Relaxed surfaces of MgGe64 (P-43m)

Miller indices refer to the conventional cell with roughly a = 11.6 Å. A slab's termination, or an adsorbate's site, needn't be the most stable one. Unless it was free, the lattice is the bulk crystal's, which may come from another functional.

A (111) slab (128 Ge and 2 Mg atoms), relaxed in r2SCAN+rVV10 with the first 64 atoms held:
130
Lattice="16.0881 0 0 8.044 13.9327 0 0 0 25.182" pbc="T T F"
Ge 0 0 10.477
Ge 4.022 -0.001 10.485
Ge 12.066 -0.001 10.485
Ge 2.01 3.484 10.485
Ge 6.002 3.465 10.512
Ge 10.086 3.465 10.512
Ge 14.078 3.484 10.485
Ge 8.044 7.002 10.512
Ge 12.074 6.971 10.489
Ge 16.088 6.97 10.489
Ge 20.102 6.971 10.489
Ge 14.08 10.448 10.489
Ge 18.096 10.448 10.489
Ge 6.032 10.45 10.485
Ge 10.056 10.45 10.485
Ge 16.088 13.924 10.489
Ge 6.035 1.14 11.313
Ge 10.053 1.14 11.313
Ge 2.009 1.16 11.286
Ge 14.079 1.16 11.286
Ge 4.005 4.656 11.313
Ge 12.083 4.656 11.313
Ge 16.088 4.653 11.28
Ge 6.014 8.136 11.313
Ge 10.074 8.136 11.313
Ge 14.081 8.129 11.309
Ge 18.096 8.129 11.309
Ge 8.044 11.613 11.286
Ge 12.074 11.606 11.28
Ge 16.088 11.606 11.309
Ge 20.103 11.606 11.28
Ge 8.044 4.644 11.454
Ge 2.042 1.179 13.745
Ge 14.046 1.179 13.745
Ge 16.088 4.764 13.728
Ge 8.044 11.575 13.745
Ge 12.17 11.551 13.728
Ge 20.006 11.551 13.728
Ge 6.034 1.16 13.771
Ge 10.054 1.16 13.771
Ge 4.022 4.645 13.771
Ge 12.066 4.645 13.771
Ge 6.032 8.127 13.771
Ge 10.056 8.127 13.771
Ge 14.08 8.129 13.768
Ge 18.096 8.129 13.768
Ge 16.088 11.607 13.768
Ge 8.044 4.644 13.897
Ge 16.088 2.46 14.542
Ge 10.175 12.702 14.542
Ge 22.001 12.702 14.542
Ge 4.039 2.332 14.601
Ge 8.044 2.299 14.609
Ge 12.049 2.332 14.601
Ge 6.013 5.817 14.609
Ge 10.075 5.817 14.609
Ge 14.057 5.825 14.596
Ge 18.119 5.825 14.596
Ge 8.044 9.269 14.601
Ge 12.074 9.261 14.596
Ge 16.088 9.288 14.587
Ge 20.103 9.261 14.596
Ge 14.105 12.779 14.596
Ge 18.072 12.779 14.596
Ge 16.088 9.288 6.707
Ge 4.033 2.328 6.777
Ge 12.055 2.328 6.777
Ge 8.044 9.276 6.777
Ge 8.044 2.4 6.871
Ge 6.1 5.766 6.871
Ge 9.988 5.766 6.871
Ge 16.088 2.332 7.185
Ge 10.063 12.767 7.185
Ge 22.113 12.767 7.185
Ge 14.077 5.767 7.727
Ge 18.1 5.767 7.727
Ge 12.032 9.307 7.727
Ge 20.144 9.307 7.727
Ge 14.044 12.791 7.727
Ge 18.132 12.791 7.727
Ge 0 0 7.941
Ge 5.923 3.42 7.938
Ge 10.165 3.42 7.938
Ge 8.044 7.094 7.938
Ge 3.94 0.127 7.976
Ge 12.149 0.127 7.976
Ge 8.044 0.168 7.989
Ge 2.08 3.348 7.976
Ge 14.009 3.348 7.976
Ge 4.167 6.882 7.989
Ge 11.921 6.882 7.989
Ge 16.088 7.122 7.991
Ge 14.212 10.371 7.991
Ge 17.964 10.371 7.991
Ge 6.184 10.458 7.976
Ge 9.904 10.458 7.976
Mg 8.044 4.644 8.763
Mg 0 0 15.623
Ge 3.876 2.238 17.083
Ge 12.212 2.238 17.083
Ge 8.044 2.383 17.121
Ge 16.088 2.364 17.126
Ge 14.074 5.597 17.1
Ge 18.102 5.597 17.1
Ge 6.086 5.775 17.121
Ge 10.002 5.775 17.121
Ge 16.088 9.288 17.061
Ge 11.885 9.39 17.1
Ge 20.292 9.39 17.1
Ge 8.044 9.457 17.083
Ge 10.091 12.751 17.126
Ge 22.085 12.751 17.126
Ge 13.898 12.878 17.1
Ge 18.278 12.878 17.1
Ge 12.089 6.98 17.367
Ge 20.087 6.98 17.367
Ge 16.088 13.906 17.367
Ge 16.088 6.903 17.501
Ge 14.022 10.481 17.501
Ge 18.154 10.481 17.501
Ge 5.921 3.418 17.759
Ge 10.167 3.418 17.759
Ge 8.044 7.096 17.759
Ge 3.922 0.035 18.235
Ge 12.166 0.035 18.235
Ge 1.991 3.379 18.235
Ge 14.097 3.379 18.235
Ge 6.113 10.519 18.235
Ge 9.975 10.519 18.235
Ge 0 0 18.25

A (211) slab (192 Ge and 3 Mg atoms), relaxed in r2SCAN+rVV10 with the first 81 atoms held:
195
Lattice="16.0881 0 0 0 19.7038 0 0 0 28.2527" pbc="T T F"
Ge 2.131 12.266 11.804
Ge 13.957 12.266 11.804
Ge 2.007 2.464 11.875
Ge 6.014 2.469 11.882
Ge 10.074 2.469 11.882
Ge 14.081 2.464 11.875
Ge 2.008 4.923 11.875
Ge 6.032 4.927 11.873
Ge 10.056 4.927 11.873
Ge 14.08 4.923 11.875
Ge 6.06 12.32 11.881
Ge 10.028 12.32 11.881
Ge 2.042 14.803 11.856
Ge 6.034 14.777 11.874
Ge 10.054 14.777 11.874
Ge 14.046 14.803 11.856
Ge 0 5.743 13.034
Ge 4.015 5.752 13.007
Ge 8.044 5.756 13.015
Ge 12.074 5.752 13.007
Ge 0 8.201 13.034
Ge 4.022 8.209 13.033
Ge 8.044 8.213 13.026
Ge 12.066 8.209 13.033
Mg 0 13.136 13.034
Ge 4.039 15.605 13.047
Ge 8.044 15.571 13.043
Ge 12.049 15.605 13.047
Ge 0 15.746 13.034
Ge 4.022 18.063 13.036
Ge 12.066 18.063 13.036
Ge 0 18.189 13.034
Ge 8.044 18.019 13.154
Ge 2.008 1.645 14.194
Ge 6.032 1.641 14.196
Ge 10.056 1.641 14.196
Ge 14.08 1.645 14.194
Ge 2.009 9.01 14.194
Ge 6.035 9.037 14.175
Ge 10.053 9.037 14.175
Ge 14.079 9.01 14.194
Ge 2.042 11.469 14.213
Ge 6.034 11.495 14.195
Ge 10.054 11.495 14.195
Ge 14.046 11.469 14.213
Ge 2.031 18.9 14.207
Ge 6.013 18.888 14.216
Ge 10.075 18.888 14.216
Ge 14.057 18.9 14.207
Ge 3.918 4.884 15.297
Ge 8.044 4.901 15.321
Ge 12.17 4.884 15.297
Ge 8.044 12.332 15.334
Ge 4.015 2.435 15.352
Ge 8.044 2.442 15.359
Ge 12.074 2.435 15.352
Ge 0 2.464 15.352
Ge 0 4.923 15.353
Ge 4.039 12.324 15.366
Ge 12.049 12.324 15.366
Ge 0 14.803 15.392
Ge 4.03 14.781 15.361
Ge 8.044 14.781 15.36
Ge 12.058 14.781 15.361
Ge 0 12.266 15.495
Ge 5.913 5.698 16.448
Ge 10.175 5.698 16.448
Ge 1.984 5.752 16.525
Ge 14.105 5.752 16.525
Ge 2.01 8.209 16.518
Ge 6.002 8.235 16.5
Ge 10.086 8.235 16.5
Ge 14.078 8.209 16.518
Ge 2.03 15.605 16.526
Ge 6.037 15.6 16.52
Ge 10.051 15.6 16.52
Ge 14.058 15.605 16.526
Ge 2.012 18.063 16.517
Ge 6.036 18.059 16.52
Ge 10.052 18.059 16.52
Ge 14.076 18.063 16.517
Ge 5.788 18.458 7.078
Ge 14.792 18.608 7.118
Ge 1.388 18.652 7.115
Ge 2.728 8.916 7.166
Ge 5.375 8.935 7.17
Ge 10.738 8.985 7.216
Ge 13.363 8.986 7.197
Mg 8.423 17.831 7.322
Ge 10.047 0.575 7.504
Ge 5.954 1.06 7.774
Ge 14.06 1.094 7.82
Ge 1.954 1.181 7.83
Ge 2.033 11.115 7.835
Ge 6.038 11.157 7.828
Ge 12.016 4.774 7.917
Ge 4.008 4.954 7.934
Ge 10.192 11.235 7.863
Ge 13.947 11.218 7.878
Ge 16.051 14.932 7.974
Ge 8.135 15.018 8.106
Ge 12.08 15.184 8.128
Ge 4.028 12.47 8.335
Ge 8.088 12.459 8.344
Ge 8.139 2.079 8.384
Ge 11.896 2.188 8.364
Ge 4.004 2.454 8.401
Ge 16.031 2.474 8.379
Ge 16.067 12.419 8.382
Ge 12.07 12.725 8.35
Ge 8.056 4.508 8.888
Ge 16.062 4.853 8.913
Ge 4.037 14.846 8.88
Ge 5.908 5.603 9.463
Ge 10.188 5.6 9.465
Ge 2.168 5.723 9.496
Ge 13.847 5.674 9.48
Ge 6.042 8.13 9.468
Ge 10.069 8.128 9.487
Ge 2.043 8.224 9.5
Ge 14.009 8.185 9.488
Ge 1.825 15.644 9.501
Ge 14.128 15.566 9.481
Ge 10.085 15.7 9.526
Ge 1.986 18.136 9.523
Ge 14.118 18.071 9.52
Ge 10.049 18.304 9.531
Ge 6.216 15.682 9.553
Ge 6.067 18.171 9.594
Ge 8.046 8.984 10.645
Ge 4.134 11.423 10.65
Ge 11.956 11.455 10.592
Ge 4.013 1.62 10.745
Ge 12.084 1.614 10.745
Ge 4.061 8.931 10.711
Ge 16.066 8.95 10.669
Ge 12.034 8.962 10.722
Ge 16.078 11.429 10.675
Ge 8.045 11.48 10.676
Ge 4.005 18.874 10.729
Ge 12.112 18.879 10.735
Ge 16.082 18.888 10.721
Ge 0.004 1.641 10.752
Ge 8.036 1.623 10.835
Ge 8.065 18.879 10.871
Ge 4.061 18.936 17.601
Ge 16.048 18.959 17.58
Ge 7.874 1.627 17.729
Ge 12.269 1.597 17.716
Ge 4.134 1.679 17.671
Ge 15.983 1.694 17.663
Ge 0.026 8.983 17.737
Ge 12.076 9.063 17.702
Ge 8.04 9.178 17.737
Ge 4.022 11.485 17.717
Ge 8.209 11.646 17.716
Ge 12.085 11.575 17.736
Ge 8.067 18.833 17.719
Ge 12.047 18.806 17.726
Mg 8.009 6.507 17.769
Ge 3.99 8.966 17.761
Ge 15.939 11.489 17.876
Ge 10.084 2.471 18.301
Ge 6.076 12.638 18.432
Ge 1.974 12.562 18.526
Ge 2.012 2.063 18.84
Ge 14.11 4.834 18.844
Ge 10.109 14.504 18.81
Ge 2.011 4.582 18.911
Ge 6.046 4.83 18.864
Ge 10.096 4.847 18.89
Ge 14.166 14.815 18.875
Ge 2.007 14.981 18.987
Ge 5.95 15.039 18.959
Ge 5.991 2.327 19.25
Ge 10.139 12.056 19.227
Ge 13.993 12.3 19.211
Ge 14.13 2.319 19.261
Ge 0.108 6.041 19.396
Ge 3.936 6.007 19.372
Ge 12.107 6.167 19.418
Ge 8.225 15.933 19.399
Ge 12.013 15.928 19.381
Ge 0.62 18.017 19.717
Ge 8.923 8.065 19.838
Ge 3.396 18.054 19.766
Ge 3.341 8.23 20.068
Ge 0.686 8.269 20.067
Ge 11.518 8.423 20.124
Ge 8.75 18.177 20.058
Ge 11.413 18.16 20.074
Ge 8.11 5.684 20.316
Ge 16.082 15.669 20.305
Ge 3.961 15.688 20.42
Ge 1.978 0.154 20.67

A (210) slab (192 Ge and 3 Mg atoms), relaxed in r2SCAN+rVV10 with the first 89 atoms held:
195
Lattice="11.376 0 0 0 25.4375 0 0 0 29.5838" pbc="T T F"
Ge 1.435 1.891 11.608
Ge 7.091 1.907 11.59
Ge 4.285 8.288 11.611
Ge 9.941 8.271 11.595
Ge 7.1 14.621 11.629
Ge 4.269 20.989 11.613
Ge 9.963 21.012 11.62
Ge 1.507 14.589 11.725
Ge 0 3.796 12.208
Ge 5.688 3.815 12.246
Ge 2.845 10.175 12.248
Ge 8.531 10.175 12.248
Ge 5.688 16.535 12.249
Ge 2.849 22.894 12.248
Ge 8.527 22.894 12.248
Ge 0 16.554 12.287
Ge 1.507 5.761 12.77
Ge 7.1 5.729 12.866
Ge 4.285 12.062 12.884
Ge 9.941 12.079 12.9
Ge 7.091 18.443 12.905
Ge 1.435 18.459 12.887
Ge 4.269 24.798 12.882
Ge 9.963 24.776 12.875
Ge 8.459 1.173 13.487
Ge 2.849 1.265 13.517
Ge 5.688 7.633 13.519
Ge 0 7.67 13.5
Ge 8.527 13.988 13.527
Ge 0 20.351 13.519
Ge 5.688 20.354 13.517
Ge 2.917 13.958 13.618
Ge 9.869 3.066 14.117
Ge 4.276 3.162 14.149
Ge 7.091 9.552 14.139
Ge 1.413 22.266 14.129
Ge 1.435 9.554 14.163
Ge 4.285 15.915 14.169
Ge 9.941 15.891 14.171
Ge 7.107 22.259 14.152
Mg 0 5.088 14.791
Ge 2.888 5.088 14.791
Ge 8.488 5.088 14.791
Ge 0 11.448 14.793
Ge 5.688 11.449 14.795
Ge 2.845 17.806 14.791
Ge 8.531 17.806 14.791
Ge 0 24.165 14.79
Ge 5.688 24.164 14.787
Ge 1.435 0.621 15.42
Ge 7.091 0.623 15.444
Ge 4.276 7.013 15.433
Ge 7.107 13.354 15.431
Ge 4.285 19.697 15.414
Ge 9.941 19.721 15.412
Ge 9.869 7.109 15.465
Ge 1.413 13.346 15.453
Ge 2.917 21.655 15.965
Ge 0 2.505 16.083
Ge 5.688 2.542 16.064
Ge 2.849 8.91 16.066
Ge 8.459 9.002 16.096
Ge 0 15.261 16.064
Ge 5.688 15.258 16.065
Ge 8.527 21.624 16.056
Ge 7.1 4.446 16.717
Ge 4.269 10.814 16.7
Ge 9.963 10.837 16.708
Ge 1.435 17.154 16.696
Ge 7.091 17.17 16.678
Ge 9.941 23.533 16.682
Ge 4.285 23.551 16.698
Ge 1.507 4.414 16.813
Ge 2.845 0 17.335
Ge 8.531 0 17.335
Ge 5.688 6.36 17.336
Ge 2.849 12.719 17.335
Ge 8.527 12.719 17.335
Ge 0 19.059 17.296
Ge 5.688 19.077 17.334
Ge 0 6.379 17.374
Ge 1.507 21.024 17.857
Ge 4.285 1.887 17.972
Ge 9.941 1.904 17.988
Ge 1.435 8.284 17.974
Ge 7.091 8.268 17.992
Ge 4.269 14.623 17.97
Ge 9.963 14.601 17.962
Ge 7.1 20.992 17.953
Ge 0.482 0.759 7.247
Ge 9.068 7.017 7.202
Ge 3.277 7.224 7.25
Ge 3.336 19.742 7.28
Ge 2.016 16.215 7.517
Mg 0.874 13.783 7.789
Ge 9.34 21.508 7.82
Ge 8.347 11.387 8.126
Ge 0.823 3.042 8.175
Ge 5.268 5.514 8.23
Ge 3.887 9.416 8.249
Ge 2.863 11.715 8.186
Ge 3.669 22.087 8.169
Ge 2.637 24.495 8.247
Ge 11.064 5.335 8.328
Ge 9.565 9.186 8.284
Ge 5.463 18.257 8.311
Ge 6.165 15.746 8.446
Ge 6.029 3.084 8.474
Ge 0.403 17.485 8.766
Ge 8.868 23.714 8.796
Ge 4.383 0.924 8.916
Ge 9.926 13.218 8.922
Ge 9.99 0.529 8.969
Ge 1.472 6.967 9.007
Ge 7.201 6.982 8.981
Ge 1.449 19.714 9.012
Ge 7.329 20.003 8.998
Ge 4.477 13.632 9.067
Ge 8.384 2.5 9.557
Ge 8.44 15.181 9.605
Ge 11.261 21.639 9.622
Ge 2.765 2.644 9.676
Ge 0.151 8.947 9.718
Ge 5.809 8.959 9.725
Ge 5.638 21.715 9.689
Ge 2.821 15.345 9.777
Ge 4.298 4.448 10.333
Ge 9.885 4.384 10.31
Ge 1.539 10.94 10.299
Ge 7.217 10.874 10.292
Ge 9.886 17.128 10.328
Ge 1.442 23.53 10.281
Ge 4.319 17.22 10.37
Ge 7.02 23.622 10.378
Ge 5.585 0.102 10.946
Ge 2.911 6.409 10.891
Ge 8.504 6.335 10.971
Ge 5.712 12.731 10.988
Ge 11.321 12.78 10.971
Ge 2.835 19.101 10.993
Ge 8.508 19.114 10.988
Ge 11.367 25.422 10.978
Ge 8.512 3.767 18.638
Ge 5.678 10.208 18.592
Ge 11.371 10.163 18.585
Ge 8.462 16.478 18.553
Ge 11.323 22.802 18.578
Ge 5.698 22.906 18.567
Ge 2.888 3.735 18.735
Ge 2.765 16.499 18.656
Ge 1.485 12.023 19.228
Ge 7.081 12.119 19.246
Ge 9.995 18.273 19.223
Ge 4.191 18.599 19.234
Ge 1.282 24.761 19.202
Ge 7.078 24.844 19.242
Ge 4.459 5.601 19.347
Ge 10.079 5.599 19.35
Ge 8.711 7.609 19.841
Ge 8.644 20.281 19.793
Ge 11.255 1.237 19.943
Ge 3.053 7.575 19.863
Ge 11.309 13.803 19.889
Ge 5.524 1.252 19.961
Ge 5.546 13.959 19.989
Ge 2.745 20.508 19.985
Ge 7.069 15.939 20.539
Ge 7.297 2.906 20.637
Ge 4.432 9.532 20.589
Ge 10.062 9.58 20.554
Ge 10.151 22.066 20.643
Ge 4.338 22.45 20.566
Ge 1.591 2.965 20.709
Ge 1.491 15.634 20.672
Ge 3.154 24.679 20.765
Ge 8.971 0.746 21.104
Ge 3.2 13.379 21.086
Ge 8.24 11.162 21.234
Ge 6.687 20.083 21.227
Ge 8.257 23.716 21.221
Ge 1.094 7.214 21.259
Ge 6.783 7.3 21.315
Ge 2.481 10.962 21.323
Ge 5.577 17.866 21.274
Mg 0.417 19.85 21.28
Ge 9.363 13.444 21.388
Ge 10.929 17.267 21.376
Ge 5.727 4.999 21.525
Ge 11.369 4.959 21.483
Ge 2.973 17.674 21.509
Ge 3.603 1.438 21.785
Ge 8.961 15.717 22.233
Ge 0.513 9.366 22.31
Ge 6.209 22.253 22.284
Ge 6.28 9.492 22.373

A (111) slab (128 Ge and 2 Mg atoms), relaxed in r2SCAN+rVV10 with the first 49 atoms held:
130
Lattice="16.0881 0 0 8.044 13.9327 0 0 0 26.6522" pbc="T T F"
Ge 8.044 0.12 12.044
Ge 4.126 6.906 12.044
Ge 11.962 6.906 12.044
Ge 4.022 0.001 12.087
Ge 12.066 0.001 12.087
Ge 2.012 3.483 12.087
Ge 6.036 3.485 12.083
Ge 10.052 3.485 12.083
Ge 14.076 3.483 12.087
Ge 16.088 6.931 12.061
Ge 8.044 6.963 12.083
Ge 6.034 10.449 12.087
Ge 10.054 10.449 12.087
Ge 14.046 10.467 12.061
Ge 18.13 10.467 12.061
Ge 0 0 12.213
Ge 2.031 1.173 12.924
Ge 6.013 1.181 12.912
Ge 10.075 1.181 12.912
Ge 14.057 1.173 12.924
Ge 4.029 4.617 12.912
Ge 8.044 4.644 12.903
Ge 12.059 4.617 12.912
Ge 16.088 4.625 12.916
Ge 6.06 8.135 12.912
Ge 10.028 8.135 12.912
Ge 13.957 8.058 12.858
Ge 18.219 8.058 12.858
Ge 8.044 11.588 12.924
Ge 12.049 11.62 12.916
Ge 20.127 11.62 12.916
Ge 16.088 11.749 12.858
Mg 16.088 9.288 13.728
Ge 2.008 1.159 15.373
Ge 6.032 1.162 15.369
Ge 10.056 1.162 15.369
Ge 14.08 1.159 15.373
Ge 4.022 4.643 15.369
Ge 8.044 4.644 15.361
Ge 12.066 4.643 15.369
Ge 16.088 4.635 15.373
Ge 6.034 8.128 15.369
Ge 10.054 8.128 15.369
Ge 14.046 8.11 15.395
Ge 18.13 8.11 15.395
Ge 8.044 11.614 15.373
Ge 12.058 11.615 15.373
Ge 16.088 11.646 15.395
Ge 20.118 11.615 15.373
Mg 0 0 7.095
Ge 16.088 9.288 8.344
Ge 8.044 2.355 8.398
Ge 6.062 5.789 8.398
Ge 10.026 5.789 8.398
Ge 16.088 2.188 8.642
Ge 9.939 12.839 8.642
Ge 22.237 12.839 8.642
Ge 14.076 5.823 9.077
Ge 18.1 5.823 9.077
Ge 12.081 9.278 9.077
Ge 20.095 9.278 9.077
Ge 14.093 12.764 9.077
Ge 18.083 12.764 9.077
Ge 4.105 2.37 9.304
Ge 11.984 2.37 9.304
Ge 8.044 9.193 9.304
Ge 8.044 0.161 9.562
Ge 14.154 3.435 9.579
Ge 18.022 3.435 9.579
Ge 6.199 3.579 9.572
Ge 9.889 3.579 9.572
Ge 8.044 6.775 9.572
Ge 4.161 6.886 9.562
Ge 11.927 6.886 9.562
Ge 16.088 7.108 9.566
Ge 14.199 10.379 9.566
Ge 17.977 10.379 9.566
Ge 10.052 10.54 9.579
Ge 22.124 10.54 9.579
Ge 11.986 13.89 9.579
Ge 20.19 13.89 9.579
Ge 0 0 9.859
Ge 4.013 2.317 16.176
Ge 8.044 2.31 16.218
Ge 12.075 2.317 16.176
Ge 16.088 2.318 16.187
Ge 6.022 5.811 16.218
Ge 10.066 5.811 16.218
Ge 14.076 5.775 16.198
Ge 18.1 5.775 16.198
Ge 8.044 9.299 16.176
Ge 12.039 9.303 16.198
Ge 20.137 9.303 16.198
Ge 10.051 12.774 16.187
Ge 14.051 12.788 16.198
Ge 18.125 12.788 16.198
Ge 22.125 12.774 16.187
Ge 16.088 9.288 16.386
Ge 16.088 2.177 18.689
Ge 4.184 2.416 18.663
Ge 11.904 2.416 18.663
Ge 8.044 2.515 18.725
Ge 6.2 5.709 18.725
Ge 9.888 5.709 18.725
Ge 14.206 5.908 18.699
Ge 17.97 5.908 18.699
Ge 8.044 9.101 18.663
Ge 12.219 9.349 18.699
Ge 19.957 9.349 18.699
Ge 14.102 12.609 18.699
Ge 18.074 12.609 18.699
Ge 9.93 12.844 18.689
Ge 22.247 12.844 18.689
Ge 8.044 0.089 18.936
Ge 4.099 6.922 18.936
Ge 11.989 6.922 18.936
Ge 16.088 9.288 18.869
Ge 4.038 0.006 19.012
Ge 12.05 0.006 19.012
Ge 2.024 3.494 19.012
Ge 14.064 3.494 19.012
Ge 6.03 10.433 19.012
Ge 10.058 10.433 19.012
Ge 0 0 19.941
Ge 6.056 3.496 19.896
Ge 10.032 3.496 19.896
Ge 8.044 6.94 19.896
Ge 16.088 7.022 19.928
Ge 14.125 10.422 19.928
Ge 18.051 10.422 19.928

A (210) slab (192 Ge and 3 Mg atoms), relaxed in r2SCAN+rVV10 with the first 89 atoms held:
195
Lattice="11.376 0 0 0 25.4375 0 0 0 29.5693" pbc="T T F"
Ge 1.435 0.621 11.572
Ge 7.091 0.623 11.595
Ge 4.276 7.013 11.585
Ge 9.869 7.109 11.617
Ge 1.413 13.346 11.605
Ge 7.107 13.354 11.582
Ge 4.285 19.697 11.565
Ge 9.941 19.721 11.563
Ge 2.917 21.655 12.116
Ge 0 2.505 12.234
Ge 5.688 2.542 12.215
Ge 2.849 8.91 12.217
Ge 8.459 9.002 12.248
Ge 0 15.261 12.215
Ge 5.688 15.258 12.217
Ge 8.527 21.624 12.207
Ge 1.435 17.154 12.847
Ge 7.091 17.17 12.829
Ge 9.941 23.533 12.834
Ge 4.285 23.551 12.85
Ge 7.1 4.446 12.868
Ge 4.269 10.814 12.852
Ge 9.963 10.837 12.859
Ge 1.507 4.414 12.964
Ge 0 19.059 13.447
Ge 2.845 0 13.487
Ge 8.531 0 13.487
Ge 0 6.379 13.526
Ge 5.688 6.36 13.488
Ge 2.849 12.719 13.487
Ge 8.527 12.719 13.487
Ge 5.688 19.077 13.485
Ge 1.507 21.024 14.009
Ge 4.285 1.887 14.123
Ge 9.941 1.904 14.139
Ge 1.435 8.284 14.126
Ge 7.091 8.268 14.144
Ge 4.269 14.623 14.121
Ge 9.963 14.601 14.114
Ge 7.1 20.992 14.105
Ge 8.459 16.436 14.726
Ge 0 22.933 14.739
Ge 8.527 3.813 14.766
Ge 0 10.176 14.758
Ge 5.688 10.179 14.756
Ge 2.849 16.527 14.756
Ge 5.688 22.895 14.758
Ge 2.917 3.783 14.857
Ge 4.285 5.74 15.408
Ge 9.941 5.716 15.41
Ge 1.413 12.091 15.368
Ge 7.107 12.084 15.391
Ge 9.869 18.329 15.357
Ge 4.276 18.424 15.388
Ge 1.435 24.817 15.402
Ge 7.091 24.815 15.378
Ge 0 1.273 16.032
Ge 5.688 1.274 16.034
Ge 2.845 7.631 16.03
Ge 8.531 7.631 16.03
Ge 0 13.99 16.029
Ge 5.688 13.989 16.026
Mg 0 20.35 16.03
Ge 2.888 20.35 16.03
Ge 8.488 20.35 16.03
Ge 1.413 3.171 16.692
Ge 7.107 3.179 16.67
Ge 4.285 9.522 16.653
Ge 9.941 9.546 16.651
Ge 1.435 15.883 16.659
Ge 7.091 15.885 16.683
Ge 4.276 22.276 16.672
Ge 9.869 22.371 16.704
Ge 2.917 11.48 17.204
Ge 0 5.086 17.303
Ge 5.688 5.083 17.304
Ge 8.527 11.449 17.295
Ge 0 17.767 17.322
Ge 5.688 17.805 17.303
Ge 2.849 24.173 17.305
Ge 8.459 24.264 17.335
Ge 4.269 0.639 17.939
Ge 9.963 0.662 17.947
Ge 1.435 6.979 17.935
Ge 7.091 6.995 17.917
Ge 4.285 13.376 17.937
Ge 9.941 13.358 17.922
Ge 7.1 19.708 17.956
Ge 1.507 19.676 18.052
Ge 9.139 18.547 7.299
Ge 6.47 13.838 7.717
Ge 0.444 0.014 7.775
Ge 6.565 1.218 7.782
Ge 3.756 20.481 7.822
Ge 9.176 6.755 7.912
Ge 3.784 7.888 7.953
Mg 11.229 4.917 8.127
Ge 8.3 22.864 8.086
Ge 0.692 2.36 8.279
Ge 11.188 17.124 8.304
Ge 9.567 20.74 8.324
Ge 9.276 9.176 8.416
Ge 0.456 14.708 8.514
Ge 10.261 12.554 8.67
Ge 6.048 16.035 8.74
Ge 6.079 3.437 8.766
Ge 3.293 10.107 8.843
Ge 3.375 22.796 8.759
Ge 1.853 6.4 8.887
Ge 4.422 12.383 8.941
Ge 1.736 18.779 8.921
Ge 4.455 25.138 8.923
Ge 7.175 5.711 9.034
Ge 7.214 18.273 8.952
Ge 9.81 24.708 8.999
Ge 8.403 1.244 9.639
Ge 2.69 1.412 9.641
Ge 8.345 14.03 9.576
Ge 5.632 20.239 9.567
Ge 5.634 7.593 9.664
Ge 11.222 7.846 9.71
Ge 2.693 14.101 9.66
Ge 0.147 20.446 9.735
Ge 7.23 9.448 10.138
Ge 10.061 3.074 10.183
Ge 7.11 22.183 10.205
Ge 4.181 3.3 10.338
Ge 4.193 15.93 10.348
Ge 9.942 15.869 10.294
Ge 1.445 22.451 10.287
Ge 1.337 9.781 10.353
Ge 2.736 5.231 10.946
Ge 5.722 11.406 10.884
Ge 11.209 11.655 10.869
Ge 2.808 17.865 10.937
Ge 5.663 24.136 10.904
Ge 11.313 24.249 10.935
Ge 8.607 5.048 10.967
Ge 8.552 17.797 10.964
Ge 11.373 8.909 18.538
Ge 5.699 21.635 18.54
Ge 2.822 2.533 18.569
Ge 8.49 2.524 18.557
Ge 5.613 8.863 18.565
Ge 8.537 15.245 18.584
Ge 2.823 15.251 18.573
Ge 11.341 21.628 18.599
Ge 1.417 10.915 19.122
Ge 4.272 4.432 19.223
Ge 9.98 4.378 19.192
Ge 7.108 10.695 19.164
Ge 4.398 17.054 19.235
Ge 1.45 23.493 19.186
Ge 7.124 23.505 19.239
Ge 10.025 17.119 19.296
Ge 8.468 6.204 19.83
Ge 5.74 12.631 19.785
Ge 2.835 6.347 19.914
Ge 8.574 19.026 19.883
Ge 0.016 25.362 19.876
Ge 5.689 25.401 19.889
Ge 11.276 12.819 19.953
Ge 3.071 19.032 19.96
Ge 9.847 8.18 20.42
Ge 1.508 1.842 20.528
Ge 7.167 1.915 20.544
Ge 4.407 21.049 20.532
Ge 4.249 8.357 20.593
Ge 7.398 14.29 20.556
Ge 1.493 14.754 20.579
Ge 10.013 21.013 20.57
Ge 11.081 3.453 21.236
Ge 8.202 9.97 21.243
Ge 2.619 10.248 21.215
Ge 2.605 22.68 21.216
Ge 5.415 3.59 21.265
Ge 3.827 12.477 21.345
Ge 5.626 16.099 21.255
Ge 1.023 18.814 21.293
Ge 8.278 22.694 21.279
Ge 0.843 5.743 21.361
Ge 6.544 5.947 21.379
Ge 11.245 16.574 21.438
Ge 6.633 18.537 21.398
Ge 3.753 25.035 21.435
Ge 9.459 25.021 21.416
Mg 11.155 10.446 21.507
Ge 9.25 12.61 21.85
Ge 6.192 8.234 22.299
Ge 0.556 21.009 22.317
Ge 3.288 1.841 22.401
Ge 8.987 1.821 22.375
Ge 0.023 7.772 22.393
Ge 3.415 14.669 22.367
Ge 6.17 20.813 22.351
